Relaxed structures: Ag(001) on LaOBr(001) (matlockite structure)

The metal film is strained to fit the substrate, and the learned potential PET-MAD placed it. DFT then relaxed the substrate's upper half and the film's two nearest planes, with the rest of the film rigid.

The substrate's slab alone (20 Br, 20 La and 20 O atoms), relaxed in r2SCAN+rVV10:
60
Lattice="4.1434 8.2869 0 -8.2869 4.1434 0 0 0 33.0077" pbc="T T F"
Br -6.217 4.141 5.5
Br -2.073 4.141 5.5
Br 2.07 4.141 5.5
Br -2.073 8.285 5.5
Br 2.07 8.285 5.5
La -0.002 2.07 7.087
La -4.145 6.213 7.087
La -0.002 6.213 7.087
La -4.145 10.357 7.087
La -0.002 10.357 7.087
O -2.074 2.07 8.278
O -4.146 4.142 8.278
O -0.002 4.142 8.278
O -6.217 6.213 8.278
O -2.074 6.213 8.278
O 2.07 6.213 8.278
O -4.146 8.285 8.278
O -0.002 8.285 8.278
O 4.141 8.285 8.278
O -2.074 10.357 8.278
La -6.217 4.142 9.472
La -2.074 4.142 9.472
La 2.07 4.142 9.472
La -2.073 8.285 9.472
La 2.07 8.285 9.472
Br -4.143 2.072 10.97
Br 0 2.072 10.97
Br -4.143 6.215 10.97
Br 0 6.215 10.97
Br -4.143 10.359 10.97
Br -6.215 4.143 13.006
Br -2.072 4.143 13.006
Br 2.072 4.143 13.006
Br -2.072 8.287 13.006
Br 2.072 8.287 13.006
La -0.002 2.07 14.503
La -4.145 6.213 14.503
La -0.002 6.213 14.503
La -4.145 10.357 14.503
La -0.002 10.357 14.503
O -2.074 2.07 15.696
O -4.146 4.141 15.696
O -0.003 4.141 15.696
O -6.218 6.213 15.696
O -2.074 6.213 15.696
O 2.069 6.213 15.696
O -4.146 8.285 15.696
O -0.002 8.285 15.696
O 4.141 8.285 15.696
O -2.074 10.357 15.696
La -6.218 4.141 16.887
La -2.074 4.141 16.887
La 2.069 4.141 16.887
La -2.074 8.285 16.887
La 2.069 8.285 16.887
Br -0.002 2.07 18.474
Br -4.146 6.213 18.474
Br -0.002 6.213 18.474
Br -4.146 10.356 18.474
Br -0.002 10.356 18.474

The strained film alone (40 Ag atoms), relaxed in r2SCAN+rVV10:
40
Lattice="4.1434 8.2869 0 -8.2869 4.1434 0 0 0 33.0077" pbc="T T F"
Ag 1.283 2.626 20.881
Ag -1.617 3.041 20.881
Ag -4.518 3.455 20.881
Ag -7.418 3.869 20.881
Ag 1.697 5.527 20.881
Ag -1.203 5.941 20.881
Ag -4.103 6.355 20.881
Ag 2.112 8.427 20.881
Ag -0.788 8.841 20.881
Ag -3.689 9.256 20.881
Ag -0.374 1.384 22.838
Ag -3.274 1.798 22.838
Ag 0.041 4.284 22.838
Ag -2.86 4.699 22.838
Ag -5.76 5.113 22.838
Ag 3.356 6.77 22.838
Ag 0.455 7.185 22.838
Ag -2.445 7.599 22.838
Ag -5.346 8.013 22.838
Ag -2.031 10.499 22.838
Ag 1.286 2.629 24.844
Ag -1.614 3.043 24.844
Ag -4.515 3.457 24.844
Ag -7.415 3.872 24.844
Ag 1.7 5.529 24.844
Ag -1.2 5.944 24.844
Ag -4.1 6.358 24.844
Ag 2.115 8.43 24.844
Ag -0.786 8.844 24.844
Ag -3.686 9.258 24.844
Ag -0.371 1.386 26.882
Ag -3.272 1.8 26.882
Ag 0.043 4.286 26.882
Ag -2.857 4.701 26.882
Ag -5.758 5.115 26.882
Ag 3.358 6.772 26.882
Ag 0.457 7.187 26.882
Ag -2.443 7.601 26.882
Ag -5.343 8.015 26.882
Ag -2.029 10.501 26.882
